Relaxed point defects in Ti4GeSi3 (P21/m)

Each is one defect in a periodic cell, named by the atoms that it adds and removes. Nearby atoms may have rearranged, and its site needn't be the most stable one. Unless it was free, the lattice is the bulk crystal's, which may come from another functional.

Ag in place of one Ge atom (AgGe11Si36Ti48), relaxed in r2SCAN:
96
Lattice="10.0357 0 -0.004 0 10.948 0 10.0258 21.896 13.1292" pbc="T T T"
Si 3.238 0.912 0.253
Si 8.245 0.912 0.294
Si 3.22 4.571 0.31
Si 8.242 4.562 0.292
Si 3.22 8.201 0.31
Si 8.242 8.21 0.292
Ti 5.647 4.562 1.112
Ti 10.662 4.566 1.108
Ti 5.647 8.211 1.112
Ti 10.662 8.207 1.108
Ti 5.65 11.86 1.104
Ti 10.668 11.86 1.111
Ti 3.177 6.386 2.109
Ti 8.198 6.386 2.102
Ti 3.182 10.046 2.098
Ti 8.203 10.035 2.099
Ti 3.182 13.674 2.098
Ti 8.203 13.685 2.099
Ge 5.78 6.386 2.972
Ge 10.8 6.386 2.971
Ge 5.788 10.037 2.973
Ge 10.805 10.036 2.969
Ge 5.788 13.683 2.973
Ge 10.805 13.685 2.969
Si 4.244 8.217 3.586
Si 9.261 8.211 3.587
Si 4.249 11.86 3.584
Si 9.266 11.86 3.589
Si 4.244 15.503 3.586
Si 9.261 15.51 3.587
Ti 6.877 8.208 4.48
Ti 11.892 8.21 4.474
Ti 6.883 11.86 4.481
Ti 11.903 11.86 4.476
Ti 6.877 15.513 4.48
Ti 11.892 15.511 4.474
Ti 4.364 10.045 5.418
Ti 9.388 10.033 5.414
Ti 4.364 13.675 5.418
Ti 9.388 13.688 5.414
Ti 4.364 17.334 5.406
Ti 9.378 17.334 5.413
Si 6.801 13.689 6.276
Si 11.821 13.68 6.277
Si 6.792 17.334 6.283
Si 11.809 17.334 6.273
Si 6.801 20.979 6.276
Si 11.821 20.988 6.277
Si 8.249 11.86 6.838
Si 8.246 15.512 6.84
Si 13.264 15.52 6.819
Si 13.264 19.149 6.819
Si 8.246 19.156 6.84
Si 13.274 11.86 6.887
Ti 10.68 15.51 7.701
Ti 15.691 15.509 7.705
Ti 10.68 19.159 7.701
Ti 15.691 19.16 7.705
Ti 10.675 22.808 7.704
Ti 15.723 22.808 7.666
Ti 8.161 17.334 8.644
Ti 13.187 17.334 8.631
Ti 13.155 20.918 8.616
Ti 8.161 20.976 8.639
Ti 8.161 24.64 8.639
Ti 13.155 24.699 8.616
Si 10.801 17.334 9.539
Si 15.813 17.334 9.539
Si 10.791 20.981 9.539
Si 10.791 24.635 9.539
Si 15.8 20.991 9.555
Si 15.8 24.626 9.555
Ge 14.281 19.155 10.15
Ge 9.252 22.808 10.141
Ag 14.283 22.808 10.131
Ge 14.281 26.461 10.15
Ge 9.257 19.158 10.155
Ge 9.257 26.459 10.155
Ti 11.869 19.161 11.03
Ti 16.879 19.153 11.031
Ti 16.928 22.808 11.038
Ti 11.869 26.456 11.03
Ti 16.879 26.463 11.031
Ti 11.794 22.808 11.055
Ti 9.399 20.987 12.022
Ti 9.399 24.63 12.022
Ti 9.397 28.282 12.026
Ti 14.418 28.282 12.023
Ti 14.427 20.924 12.06
Ti 14.427 24.693 12.06
Si 11.824 24.64 12.847
Si 16.848 24.634 12.838
Si 11.821 28.282 12.839
Si 16.841 28.282 12.843
Si 11.824 31.925 12.847
Si 16.848 31.93 12.838
